Relaxed point defects in Tb6PtI10 (P-1)

Each is one defect in a periodic cell, named by the atoms that it adds and removes. Nearby atoms may have rearranged, and its site needn't be the most stable one. Unless it was free, the lattice is the bulk crystal's, which may come from another functional.

One Tb vacancy (I30Pt3Tb17, charge -3), relaxed in r2SCAN+rVV10:
50
Lattice="-3.8991 -5.8685 -8.946 -8.8062 -3.3773 8.9066 -10.1124 9.2537 0.0402" pbc="T T T"
Pt -14.017 3.379 -8.893
Tb -15.049 2.198 -6.636
I -10.244 -2.52 -6.521
I -6.605 -4.57 -5.746
I -12.682 2.633 -4.787
I -8.893 0.701 -4.162
I -16.492 0.83 -4.215
I -12.432 -1.33 -3.195
I -4.911 -1.269 -3.213
I -8.886 -3.352 -2.491
I -11.397 5.897 -2.436
Tb -6.556 1.172 -2.203
I -12.756 -5.194 -1.676
Tb -17.235 -0.501 -1.597
I -15.266 4.132 -1.619
I -7.651 4.071 -1.64
Tb -9.853 -0.634 -1.505
Tb -2.186 -0.642 -1.484
Tb -14.133 -2.276 -0.86
Tb -6.549 -2.451 -0.787
I -11.42 2.005 -0.848
I -3.803 2.049 -0.831
I -19.028 2.072 -0.823
Tb -9.048 6.867 -0.739
Pt -7.618 -0.019 -0.004
Pt -15.255 -0.058 0.138
Tb -13.758 -6.85 0.749
I -18.984 -2.013 0.741
Tb -16.176 2.393 0.716
I -3.805 -2.038 0.847
Tb -8.749 2.353 0.757
I -11.403 -2.094 0.865
Tb -20.619 0.605 1.536
Tb -13.034 0.631 1.462
Tb -5.442 0.622 1.496
I -15.144 -4.071 1.587
I -7.581 -4.076 1.664
I -10.093 5.169 1.658
Tb -16.303 -1.201 2.236
Tb -8.692 -1.201 2.184
I -11.422 -5.893 2.445
I -13.91 3.358 2.527
I -17.898 1.322 3.188
I -10.298 1.257 3.241
I -13.928 -0.751 4.195
I -6.35 -0.721 4.17
I -10.092 -2.638 4.762
I -16.219 4.615 5.75
I -12.613 2.518 6.477
Tb -7.725 -2.192 6.734

One Tb vacancy (I30Pt3Tb17, charge -2, atomic moments summing to 0.6 μB), relaxed in r2SCAN+rVV10:
50
Lattice="-3.8991 -5.8685 -8.946 -8.8062 -3.3773 8.9066 -10.1124 9.2537 0.0402" pbc="T T T"
Pt -14.011 3.374 -8.894
Tb -15.041 2.202 -6.636
I -10.254 -2.517 -6.507
I -6.607 -4.565 -5.746
I -12.665 2.625 -4.792
I -8.892 0.701 -4.169
I -16.468 0.829 -4.183
I -12.48 -1.282 -3.164
I -4.905 -1.274 -3.21
I -8.898 -3.354 -2.486
I -11.391 5.893 -2.446
Tb -6.558 1.166 -2.2
I -12.764 -5.197 -1.678
Tb -17.284 -0.513 -1.636
I -15.266 4.112 -1.611
I -7.653 4.065 -1.646
Tb -9.845 -0.638 -1.507
Tb -2.182 -0.648 -1.486
Tb -14.127 -2.329 -0.864
Tb -6.552 -2.446 -0.792
I -11.44 2.001 -0.827
I -3.801 2.048 -0.836
I -19.022 2.074 -0.831
Tb -9.055 6.855 -0.742
Pt -7.619 -0.017 -0.001
Pt -15.264 -0.059 0.137
I -18.965 -2.016 0.736
Tb -16.201 2.437 0.726
Tb -13.749 -6.858 0.755
Tb -8.733 2.366 0.757
I -11.416 -2.091 0.867
I -3.806 -2.037 0.854
Tb -20.62 0.608 1.536
Tb -13.004 0.641 1.49
Tb -5.441 0.627 1.503
I -15.153 -4.063 1.587
I -7.577 -4.069 1.674
I -10.089 5.172 1.663
Tb -16.292 -1.205 2.212
Tb -8.691 -1.196 2.193
I -11.408 -5.889 2.437
I -13.913 3.353 2.52
I -17.87 1.305 3.175
I -10.293 1.265 3.246
I -13.942 -0.738 4.174
I -6.351 -0.716 4.176
I -10.091 -2.645 4.758
I -16.222 4.606 5.744
I -12.604 2.53 6.454
Tb -7.73 -2.197 6.728

One Pt vacancy (I30Pt2Tb18, charge -2, atomic moments summing to 2.8 μB), loosely relaxed in r2SCAN+rVV10:
50
Lattice="-3.8991 -5.8685 -8.946 -8.8062 -3.3773 8.9066 -10.1124 9.2537 0.0402" pbc="T T T"
Tb -15.036 2.312 -6.924
I -10.21 -2.524 -6.419
I -6.541 -4.577 -5.715
I -12.771 2.656 -4.797
I -16.466 0.761 -4.216
I -8.838 0.735 -4.148
I -12.481 -1.269 -3.199
I -4.821 -1.215 -3.182
I -8.838 -3.325 -2.472
I -11.392 5.988 -2.388
Tb -14.165 1.195 -2.236
Tb -6.483 1.233 -2.15
I -12.741 -5.221 -1.666
Tb -17.46 -0.612 -1.557
I -15.212 4.087 -1.606
I -7.693 4.105 -1.624
Tb -9.743 -0.611 -1.483
Tb -2.104 -0.533 -1.361
I -19.012 2.071 -0.874
Tb -14.177 -2.42 -0.815
Tb -6.477 -2.348 -0.782
I -11.401 2.056 -0.837
I -3.795 2.12 -0.793
Tb -9.118 7.108 -0.68
Pt -15.243 -0.017 -0.046
Pt -7.573 0.027 0.035
Tb -13.698 -7.099 0.669
I -19.018 -2.11 0.781
I -11.413 -2.047 0.824
Tb -16.337 2.36 0.77
Tb -8.637 2.431 0.802
I -3.804 -2.062 0.866
Tb -20.71 0.543 1.354
Tb -13.071 0.621 1.471
Tb -5.355 0.622 1.546
I -15.12 -4.095 1.612
I -7.603 -4.075 1.593
I -10.072 5.232 1.658
Tb -16.33 -1.224 2.139
Tb -8.651 -1.185 2.225
I -11.426 -5.978 2.38
I -13.979 3.333 2.466
I -17.99 1.224 3.169
I -10.333 1.282 3.184
I -13.976 -0.723 4.138
I -6.347 -0.754 4.204
I -10.046 -2.649 4.789
I -16.274 4.587 5.705
I -12.603 2.537 6.405
Tb -7.781 -2.302 6.914

One Pt vacancy (I30Pt2Tb18, charge -4, atomic moments summing to 1.5 μB), relaxed in r2SCAN+rVV10:
50
Lattice="-3.8991 -5.8685 -8.946 -8.8062 -3.3773 8.9066 -10.1124 9.2537 0.0402" pbc="T T T"
Tb -15.003 2.278 -6.902
I -10.185 -2.553 -6.403
I -6.534 -4.586 -5.714
I -12.737 2.63 -4.753
I -16.498 0.751 -4.187
I -8.831 0.738 -4.133
I -12.501 -1.273 -3.199
I -4.839 -1.225 -3.225
I -8.807 -3.334 -2.468
I -11.359 5.997 -2.429
Tb -14.194 1.185 -2.243
Tb -6.436 1.208 -2.121
I -12.745 -5.173 -1.674
I -7.675 4.077 -1.653
I -15.203 4.094 -1.601
Tb -17.583 -0.576 -1.494
Tb -9.725 -0.629 -1.473
Tb -2.117 -0.525 -1.388
I -19.036 2.141 -0.868
Tb -14.215 -2.425 -0.816
Tb -6.424 -2.312 -0.77
I -11.403 2.034 -0.838
I -3.751 2.146 -0.825
Tb -9.115 7.127 -0.662
Pt -15.266 -0.019 -0.052
Pt -7.581 0.025 0.047
Tb -13.688 -7.118 0.629
I -19.034 -2.169 0.829
I -11.425 -2.029 0.828
Tb -16.368 2.349 0.761
Tb -8.607 2.434 0.798
I -3.755 -2.078 0.877
Tb -20.671 0.527 1.351
Tb -13.096 0.62 1.464
Tb -5.295 0.598 1.488
I -15.132 -4.063 1.635
I -7.593 -4.082 1.58
I -10.048 5.19 1.671
Tb -16.378 -1.199 2.137
Tb -8.628 -1.19 2.245
I -11.434 -5.983 2.376
I -13.996 3.333 2.463
I -17.985 1.257 3.194
I -10.32 1.289 3.184
I -13.98 -0.727 4.131
I -6.341 -0.718 4.203
I -10.047 -2.653 4.734
I -16.303 4.571 5.655
I -12.657 2.584 6.402
Tb -7.819 -2.299 6.939

One Pt vacancy (I30Pt2Tb18, charge -1, atomic moments summing to 3.3 μB), relaxed in r2SCAN+rVV10:
50
Lattice="-3.8991 -5.8685 -8.946 -8.8062 -3.3773 8.9066 -10.1124 9.2537 0.0402" pbc="T T T"
Tb -15.024 2.272 -6.846
I -10.21 -2.514 -6.428
I -6.537 -4.593 -5.739
I -12.757 2.667 -4.79
I -8.85 0.743 -4.151
I -16.473 0.76 -4.215
I -12.49 -1.264 -3.206
I -4.839 -1.218 -3.188
I -8.845 -3.328 -2.481
I -11.394 5.973 -2.418
Tb -14.169 1.198 -2.231
Tb -6.5 1.226 -2.164
I -12.737 -5.221 -1.664
Tb -17.429 -0.618 -1.556
I -15.227 4.087 -1.615
I -7.679 4.108 -1.621
Tb -9.758 -0.615 -1.488
Tb -2.099 -0.564 -1.423
I -19.061 2.041 -0.858
Tb -14.177 -2.413 -0.818
Tb -6.495 -2.356 -0.788
I -11.403 2.065 -0.841
I -3.758 2.08 -0.798
Tb -9.126 7.038 -0.712
Pt -15.234 -0.014 -0.037
Pt -7.582 0.024 0.026
Tb -13.686 -7.023 0.7
I -19.056 -2.072 0.787
I -11.413 -2.051 0.828
I -3.755 -2.036 0.846
Tb -16.325 2.366 0.775
Tb -8.638 2.425 0.804
Tb -20.707 0.575 1.415
Tb -13.059 0.626 1.477
Tb -5.388 0.624 1.548
I -15.125 -4.096 1.613
I -7.588 -4.075 1.605
I -10.078 5.231 1.653
Tb -16.316 -1.216 2.151
Tb -8.647 -1.186 2.222
I -11.422 -5.963 2.412
I -13.974 3.337 2.469
I -17.974 1.227 3.18
I -10.326 1.279 3.189
I -13.967 -0.731 4.141
I -6.341 -0.757 4.207
I -10.055 -2.662 4.779
I -16.275 4.605 5.727
I -12.602 2.526 6.409
Tb -7.794 -2.269 6.843

One Pt vacancy (I30Pt2Tb18, charge -3, atomic moments summing to 2.1 μB), loosely relaxed in r2SCAN+rVV10:
50
Lattice="-3.8991 -5.8685 -8.946 -8.8062 -3.3773 8.9066 -10.1124 9.2537 0.0402" pbc="T T T"
Tb -15.002 2.276 -6.853
I -10.19 -2.538 -6.421
I -6.558 -4.576 -5.733
I -12.732 2.659 -4.715
I -16.473 0.741 -4.21
I -8.845 0.741 -4.145
I -12.497 -1.289 -3.199
I -4.854 -1.22 -3.202
I -8.841 -3.326 -2.47
I -11.366 5.969 -2.391
Tb -14.165 1.188 -2.254
Tb -6.486 1.229 -2.151
I -12.755 -5.19 -1.664
I -15.219 4.082 -1.613
I -7.657 4.092 -1.629
Tb -17.477 -0.599 -1.526
Tb -9.754 -0.614 -1.481
Tb -2.104 -0.542 -1.412
I -18.994 2.082 -0.877
Tb -14.196 -2.418 -0.803
Tb -6.47 -2.354 -0.781
I -11.399 2.051 -0.825
I -3.789 2.122 -0.816
Tb -9.159 7.218 -0.639
Pt -15.237 -0.004 -0.036
Pt -7.577 0.014 0.025
Tb -13.655 -7.205 0.629
I -19.023 -2.111 0.801
I -11.418 -2.04 0.819
Tb -16.344 2.365 0.77
Tb -8.616 2.43 0.79
I -3.821 -2.078 0.868
Tb -20.712 0.55 1.404
Tb -13.062 0.626 1.473
Tb -5.334 0.608 1.513
I -15.158 -4.08 1.613
I -7.599 -4.073 1.599
I -10.061 5.2 1.648
Tb -16.329 -1.218 2.141
Tb -8.65 -1.178 2.242
I -11.445 -5.961 2.383
I -13.975 3.336 2.465
I -17.963 1.231 3.191
I -10.314 1.302 3.188
I -13.969 -0.73 4.137
I -6.339 -0.742 4.194
I -10.087 -2.646 4.707
I -16.256 4.588 5.722
I -12.625 2.545 6.413
Tb -7.815 -2.267 6.842

One Pt vacancy (I30Pt2Tb18, charge -5, atomic moments summing to 2.2 μB), loosely relaxed in r2SCAN+rVV10:
50
Lattice="-3.8991 -5.8685 -8.946 -8.8062 -3.3773 8.9066 -10.1124 9.2537 0.0402" pbc="T T T"
Tb -15.054 2.351 -6.987
I -10.059 -2.653 -6.426
I -6.514 -4.584 -5.615
I -12.81 2.67 -4.808
I -16.537 0.702 -4.161
I -8.808 0.749 -4.115
I -4.813 -1.276 -3.267
I -12.5 -1.287 -3.192
I -8.807 -3.276 -2.471
I -11.391 6.012 -2.377
Tb -14.252 1.16 -2.259
Tb -6.373 1.176 -2.11
I -12.758 -5.194 -1.668
I -7.704 4.079 -1.653
I -15.258 4.072 -1.603
Tb -9.717 -0.585 -1.456
Tb -17.812 -0.53 -1.292
Tb -2.251 -0.494 -1.289
I -19.064 2.325 -0.909
Tb -14.299 -2.432 -0.845
Tb -6.402 -2.284 -0.771
I -11.408 2.044 -0.836
Tb -9.04 7.108 -0.7
Pt -15.257 -0.023 -0.057
Pt -7.559 0.036 0.047
Tb -13.779 -7.095 0.69
I -11.408 -2.031 0.828
Tb -16.406 2.301 0.761
Tb -8.519 2.441 0.84
I -3.741 -2.318 0.904
I -19.094 -2.331 0.976
Tb -20.577 0.506 1.27
Tb -4.998 0.536 1.277
Tb -13.099 0.592 1.445
I -15.12 -4.075 1.648
I -7.557 -4.059 1.59
I -10.059 5.204 1.654
Tb -16.442 -1.165 2.101
Tb -8.561 -1.149 2.247
I -11.429 -6.002 2.371
I -14.003 3.284 2.459
I -18.01 1.287 3.246
I -10.316 1.291 3.186
I -14.011 -0.735 4.105
I -6.276 -0.702 4.154
I -9.998 -2.659 4.799
I -16.295 4.592 5.608
I -12.751 2.664 6.404
Tb -7.754 -2.342 6.981
I -12.523 -1.029 7.913

One I vacancy (I29Pt3Tb18, charge -1), relaxed in r2SCAN+rVV10:
50
Lattice="-3.8991 -5.8685 -8.946 -8.8062 -3.3773 8.9066 -10.1124 9.2537 0.0402" pbc="T T T"
Tb -15.094 2.201 -6.723
I -10.225 -2.536 -6.49
I -6.644 -4.612 -5.756
I -12.76 2.689 -4.755
I -16.462 0.747 -4.163
I -8.914 0.737 -4.178
I -12.54 -1.238 -3.302
I -4.944 -1.293 -3.201
I -9.01 -3.331 -2.469
I -11.385 5.942 -2.483
Tb -14.099 1.206 -2.174
Tb -6.603 1.172 -2.212
I -12.674 -5.173 -1.631
I -15.28 4.082 -1.64
I -7.628 4.089 -1.634
Tb -17.286 -0.663 -1.488
Tb -2.204 -0.614 -1.511
Tb -9.996 -0.636 -1.392
I -11.4 2.213 -0.89
Tb -6.658 -2.41 -0.817
I -18.957 2.02 -0.839
I -3.842 2.037 -0.804
Tb -9.049 6.867 -0.773
Tb -13.896 -2.322 -0.691
Pt -15.13 0.004 0.028
Pt -7.686 -0.009 -0.029
Tb -13.761 -6.85 0.751
I -3.844 -2.066 0.822
I -18.989 -2.044 0.823
Tb -16.172 2.392 0.829
Tb -8.693 2.393 0.781
Tb -12.83 0.51 1.452
Tb -20.621 0.639 1.487
Tb -5.518 0.57 1.509
I -15.088 -4.056 1.644
I -7.572 -4.071 1.647
I -10.052 5.208 1.662
Tb -8.955 -1.224 2.036
Tb -16.213 -1.19 2.217
I -11.407 -5.887 2.425
I -13.807 3.305 2.455
I -17.885 1.273 3.201
I -10.261 1.321 3.263
I -6.497 -0.751 4.125
I -13.894 -0.725 4.186
I -10.138 -2.631 4.736
I -16.162 4.601 5.744
I -12.414 2.535 6.512
Tb -7.738 -2.197 6.688
Pt -8.808 -3.377 8.897

One I vacancy (I29Pt3Tb18, charge -3, atomic moments summing to 1.1 μB), relaxed in r2SCAN+rVV10:
50
Lattice="-3.8991 -5.8685 -8.946 -8.8062 -3.3773 8.9066 -10.1124 9.2537 0.0402" pbc="T T T"
Tb -15.106 2.192 -6.721
I -10.283 -2.551 -6.515
I -6.648 -4.617 -5.745
I -12.746 2.641 -4.778
I -8.914 0.714 -4.192
I -16.415 0.743 -4.146
I -12.54 -1.295 -3.387
I -4.937 -1.287 -3.204
I -9.047 -3.284 -2.517
I -11.363 5.991 -2.527
Tb -6.639 1.173 -2.226
Tb -13.997 1.148 -2.115
I -15.305 4.062 -1.665
I -12.652 -5.178 -1.597
I -7.613 4.1 -1.59
Tb -17.262 -0.667 -1.481
Tb -2.203 -0.602 -1.497
Tb -10.163 -0.589 -1.298
I -11.387 2.372 -0.976
Tb -6.712 -2.419 -0.849
I -18.948 2.015 -0.837
I -3.852 2.028 -0.795
Tb -9.037 6.866 -0.754
Tb -13.781 -2.246 -0.655
Pt -7.68 -0.031 -0.052
Pt -0.001 -0.003 -0.001
Pt -15.153 0.011 0.059
Tb -13.766 -6.859 0.757
I -3.858 -2.068 0.804
I -18.972 -2.044 0.835
Tb -8.798 2.312 0.77
Tb -16.128 2.401 0.843
Tb -12.672 0.486 1.314
Tb -20.61 0.625 1.484
Tb -5.554 0.563 1.504
I -15.085 -4.072 1.632
I -7.565 -4.069 1.643
I -10.08 5.202 1.655
Tb -9.065 -1.202 1.981
Tb -16.156 -1.189 2.246
I -11.405 -5.903 2.432
I -13.778 3.276 2.481
I -17.88 1.273 3.202
I -10.276 1.334 3.346
I -6.526 -0.782 4.11
I -13.895 -0.663 4.213
I -10.15 -2.608 4.761
I -16.167 4.598 5.746
I -12.376 2.524 6.574
Tb -7.734 -2.195 6.699

One I vacancy (I29Pt3Tb18, charge -2, atomic moments summing to 0.6 μB), relaxed in r2SCAN+rVV10:
50
Lattice="-3.8991 -5.8685 -8.946 -8.8062 -3.3773 8.9066 -10.1124 9.2537 0.0402" pbc="T T T"
Tb -15.105 2.194 -6.725
I -10.264 -2.541 -6.496
I -6.648 -4.613 -5.746
I -12.742 2.637 -4.777
I -16.455 0.732 -4.162
I -8.912 0.726 -4.178
I -12.532 -1.255 -3.337
I -4.936 -1.283 -3.206
I -9.03 -3.306 -2.488
I -11.368 5.963 -2.513
Tb -14.073 1.182 -2.172
Tb -6.616 1.178 -2.218
I -15.298 4.064 -1.67
I -12.668 -5.17 -1.612
I -7.624 4.089 -1.6
Tb -17.28 -0.655 -1.475
Tb -2.202 -0.611 -1.503
Tb -10.066 -0.613 -1.337
I -11.418 2.273 -0.944
Tb -6.675 -2.423 -0.838
I -18.952 2.021 -0.834
I -3.848 2.036 -0.796
Tb -9.042 6.864 -0.762
Tb -13.881 -2.29 -0.691
Pt -7.665 -0.031 -0.051
Pt -15.13 0.017 0.045
Pt -0.002 -0.004 -0.005
Tb -13.766 -6.859 0.752
I -3.852 -2.068 0.808
I -18.972 -2.045 0.836
Tb -8.76 2.324 0.785
Tb -16.152 2.404 0.836
Tb -12.728 0.502 1.4
Tb -20.618 0.628 1.484
Tb -5.537 0.573 1.513
I -15.065 -4.05 1.65
I -7.559 -4.067 1.646
I -10.081 5.194 1.648
Tb -8.997 -1.189 2.016
Tb -16.183 -1.178 2.236
I -11.406 -5.902 2.433
I -13.774 3.295 2.438
I -17.879 1.278 3.202
I -10.267 1.337 3.346
I -6.503 -0.774 4.12
I -13.885 -0.683 4.188
I -10.147 -2.611 4.753
I -16.16 4.595 5.745
I -12.418 2.537 6.536
Tb -7.735 -2.2 6.694

One interstitial Tb atom (I30Pt3Tb19, charge +3), relaxed in r2SCAN+rVV10:
52
Lattice="-3.8991 -5.8685 -8.946 -8.8062 -3.3773 8.9066 -10.1124 9.2537 0.0402" pbc="T T T"
Tb -15.098 2.119 -6.808
I -10.216 -2.522 -6.51
I -6.46 -4.551 -5.668
I -12.699 2.581 -4.778
I -8.903 0.686 -4.228
I -16.488 0.795 -4.199
Tb -3.837 -3.951 -4.113
I -12.507 -1.338 -3.281
I -4.929 -1.228 -3.318
I -8.865 -3.36 -2.572
I -11.45 5.836 -2.484
Tb -14.124 1.069 -2.22
Tb -6.63 1.272 -2.23
I -12.658 -5.183 -1.71
I -7.716 4.089 -1.687
Tb -17.408 -0.667 -1.58
Tb -9.822 -0.657 -1.566
I -15.231 4.06 -1.625
Tb -2.201 -0.562 -1.546
Tb -14.17 -2.442 -0.851
I -11.425 2.027 -0.88
I -18.989 2.064 -0.89
I -3.82 2.066 -0.872
Tb -6.614 -2.407 -0.809
Tb -8.981 6.863 -0.784
Pt -15.225 -0.041 -0.024
Pt -7.622 0.001 -0.043
Tb -13.759 -6.849 0.608
I -19.012 -2.11 0.792
I -11.423 -2.079 0.795
I -3.823 -2.036 0.768
Tb -8.688 2.397 0.78
Tb -16.304 2.316 0.864
Tb -20.572 0.579 1.374
Tb -13.021 0.607 1.506
Tb -5.463 0.638 1.467
I -15.162 -4.128 1.585
I -7.58 -4.1 1.596
I -10.12 5.172 1.587
Tb -16.269 -1.242 2.181
Tb -8.703 -1.195 2.157
I -11.373 -5.882 2.43
I -13.922 3.357 2.394
I -17.965 1.204 3.212
I -10.309 1.263 3.191
I -6.313 -0.756 4.107
I -13.948 -0.735 4.164
I -10.081 -2.692 4.689
I -16.234 4.569 5.659
I -12.6 2.499 6.401
Tb -7.707 -2.202 6.606
Pt -8.798 -3.393 8.838

One interstitial Tb atom (I30Pt3Tb19, charge +2, atomic moments summing to 0.6 μB), loosely relaxed in r2SCAN+rVV10:
52
Lattice="-3.8991 -5.8685 -8.946 -8.8062 -3.3773 8.9066 -10.1124 9.2537 0.0402" pbc="T T T"
Tb -15.057 2.227 -6.754
I -10.216 -2.525 -6.506
I -6.599 -4.515 -5.674
I -12.583 2.462 -4.752
Tb -3.841 -4.059 -4.324
I -8.871 0.679 -4.216
I -16.478 0.801 -4.2
I -12.503 -1.345 -3.262
I -4.927 -1.278 -3.314
I -8.864 -3.357 -2.534
I -11.483 5.84 -2.496
Tb -14.12 1.076 -2.216
Tb -6.603 1.264 -2.215
I -12.692 -5.19 -1.691
I -15.232 4.063 -1.686
I -7.722 4.088 -1.687
Tb -17.41 -0.654 -1.569
Tb -9.82 -0.652 -1.555
Tb -2.207 -0.574 -1.528
I -11.417 2.029 -0.865
I -19.003 2.061 -0.877
I -3.811 2.072 -0.873
Tb -14.176 -2.439 -0.842
Tb -6.59 -2.391 -0.795
Tb -9.02 6.858 -0.774
Pt -15.227 -0.038 -0.025
Pt -7.628 0.005 -0.044
Tb -13.744 -6.878 0.671
I -19.023 -2.094 0.782
I -11.42 -2.073 0.799
I -3.808 -2.04 0.793
Tb -16.303 2.319 0.837
Tb -8.678 2.405 0.781
Tb -20.623 0.582 1.416
Tb -13.03 0.604 1.496
Tb -5.457 0.629 1.451
I -15.157 -4.121 1.597
I -7.562 -4.101 1.587
I -10.128 5.19 1.599
Tb -16.291 -1.235 2.167
Tb -8.685 -1.192 2.159
I -11.314 -5.806 2.368
I -13.93 3.352 2.396
I -17.958 1.219 3.203
I -10.312 1.256 3.186
I -13.96 -0.757 4.149
I -6.314 -0.747 4.116
I -10.083 -2.684 4.692
I -16.234 4.565 5.672
I -12.599 2.514 6.391
Tb -7.719 -2.2 6.624
Pt -8.801 -3.395 8.821

One interstitial Pt atom (I30Pt4Tb18, charge -2), relaxed in r2SCAN+rVV10:
52
Lattice="-3.8991 -5.8685 -8.946 -8.8062 -3.3773 8.9066 -10.1124 9.2537 0.0402" pbc="T T T"
I -10.367 0.826 -7.941
Tb -15.048 2.2 -6.718
I -10.29 -2.677 -6.324
I -6.591 -4.598 -5.751
I -12.724 2.616 -4.675
I -16.466 0.764 -4.243
I -8.887 0.75 -4.152
I -12.529 -1.269 -3.204
I -4.871 -1.254 -3.214
I -8.826 -3.19 -2.633
I -11.382 5.906 -2.38
Tb -14.169 1.212 -2.205
Tb -6.525 1.198 -2.205
I -12.805 -5.174 -1.721
I -15.208 4.13 -1.651
Tb -17.431 -0.639 -1.629
I -7.669 4.018 -1.609
Tb -9.813 -0.594 -1.511
Tb -2.132 -0.611 -1.508
I -8.945 -6.749 -1.263
Tb -14.209 -2.416 -0.798
Tb -6.547 -2.381 -0.82
I -11.421 2.05 -0.816
I -3.785 2.055 -0.818
Tb -8.987 6.876 -0.689
Pt -22.793 0.015 0.012
Pt -15.162 -0.012 -0.048
Pt -7.616 0.007 -0.017
Pt -18.033 0.337 0.736
Tb -13.7 -6.839 0.76
I -11.428 -2.06 0.802
I -3.798 -2.054 0.806
Tb -16.338 2.422 0.776
Tb -8.674 2.396 0.8
Tb -13.077 0.627 1.528
Tb -5.415 0.597 1.478
I -15.153 -4.099 1.65
I -7.574 -4.047 1.599
Tb -20.586 0.635 1.644
I -10.196 5.124 1.649
Tb -16.385 -1.19 2.185
Tb -8.703 -1.193 2.162
I -11.39 -5.841 2.476
I -13.928 3.349 2.505
I -10.315 1.25 3.209
I -17.686 1.442 3.602
I -6.339 -0.817 4.068
I -13.923 -0.767 4.178
I -10.004 -2.637 4.752
I -16.223 4.598 5.721
I -12.611 2.441 6.453
Tb -7.627 -2.169 6.784

One interstitial Pt atom (I30Pt4Tb18, charge -4), relaxed in r2SCAN+rVV10:
52
Lattice="-3.8991 -5.8685 -8.946 -8.8062 -3.3773 8.9066 -10.1124 9.2537 0.0402" pbc="T T T"
I -10.297 -2.501 -6.46
Tb -15.057 2.487 -6.531
I -7.067 -4.539 -5.68
Pt -3.887 -4.496 -5.563
I -12.389 2.045 -4.733
I -8.713 0.723 -4.158
I -16.483 0.782 -4.137
I -4.909 -1.331 -3.448
I -12.57 -1.42 -3.176
I -11.527 6.052 -2.52
I -8.836 -3.351 -2.35
Tb -14.097 1.157 -2.218
Tb -6.347 1.125 -2.071
I -12.88 -5.129 -1.658
I -15.179 4.093 -1.72
I -7.727 4.095 -1.687
Tb -9.789 -0.617 -1.571
Tb -17.452 -0.556 -1.497
Tb -2.529 -0.503 -1.337
I -19.028 2.062 -0.878
Tb -14.218 -2.393 -0.755
Tb -6.352 -2.186 -0.792
I -11.423 2.081 -0.843
I -3.768 2.386 -0.83
Tb -9.224 6.923 -0.747
Pt -15.245 0.033 -0.01
Pt -7.747 0.039 0.004
Pt -0.122 0.038 -0.045
Tb -16.284 2.457 0.707
I -19.074 -1.985 0.797
I -11.464 -1.91 0.787
Tb -8.668 2.459 0.771
I -3.765 -2.201 1.009
Tb -13.737 -6.831 1.051
Tb -5.388 0.577 1.288
Tb -13.057 0.672 1.481
I -7.383 -3.993 1.612
I -10.189 5.198 1.627
I -15.202 -3.987 1.702
Tb -20.819 0.749 1.682
I -11.039 -5.441 1.918
Tb -8.685 -1.192 2.195
Tb -16.351 -1.111 2.194
I -13.978 3.339 2.524
I -10.348 1.297 3.191
I -17.923 1.372 3.18
I -13.968 -0.682 4.144
I -6.442 -0.677 4.181
I -10.151 -2.628 4.747
I -16.278 4.663 5.771
I -12.654 2.622 6.417
Tb -7.871 -2.123 6.742

One interstitial Pt atom (I30Pt4Tb18, charge -1, atomic moments summing to 0.7 μB), relaxed in r2SCAN+rVV10:
52
Lattice="-3.8991 -5.8685 -8.946 -8.8062 -3.3773 8.9066 -10.1124 9.2537 0.0402" pbc="T T T"
I -10.353 0.89 -7.975
Tb -15.053 2.201 -6.72
I -10.275 -2.629 -6.351
I -6.589 -4.595 -5.752
I -12.717 2.625 -4.704
I -16.464 0.775 -4.237
I -8.902 0.746 -4.142
I -12.541 -1.269 -3.192
I -4.886 -1.256 -3.22
I -8.859 -3.231 -2.591
I -11.398 5.905 -2.404
Tb -14.168 1.213 -2.208
Tb -6.53 1.196 -2.196
I -12.771 -5.166 -1.7
Tb -17.442 -0.651 -1.665
I -15.212 4.119 -1.654
I -7.671 4.028 -1.612
Tb -9.812 -0.602 -1.499
Tb -2.153 -0.614 -1.516
I -8.922 -6.841 -1.242
Tb -14.212 -2.416 -0.8
Tb -6.553 -2.382 -0.821
I -11.436 2.053 -0.808
I -3.779 2.054 -0.817
Tb -9.022 6.855 -0.718
Pt -22.8 0.011 0.001
Pt -15.186 -0.005 -0.035
Pt -7.615 0.006 -0.01
Pt -17.941 0.325 0.744
Tb -13.697 -6.839 0.765
I -3.804 -2.051 0.809
I -11.449 -2.049 0.825
Tb -8.666 2.399 0.806
Tb -16.313 2.479 0.798
Tb -13.078 0.633 1.536
Tb -5.418 0.613 1.486
I -15.164 -4.095 1.643
I -7.591 -4.044 1.606
Tb -20.572 0.598 1.562
I -10.178 5.133 1.649
Tb -8.693 -1.181 2.178
Tb -16.349 -1.22 2.25
I -11.354 -5.887 2.449
I -13.916 3.349 2.522
I -10.316 1.263 3.212
I -17.677 1.426 3.58
I -6.34 -0.779 4.094
I -13.914 -0.752 4.188
I -10.032 -2.633 4.742
I -16.241 4.589 5.713
I -12.616 2.438 6.472
Tb -7.665 -2.175 6.751
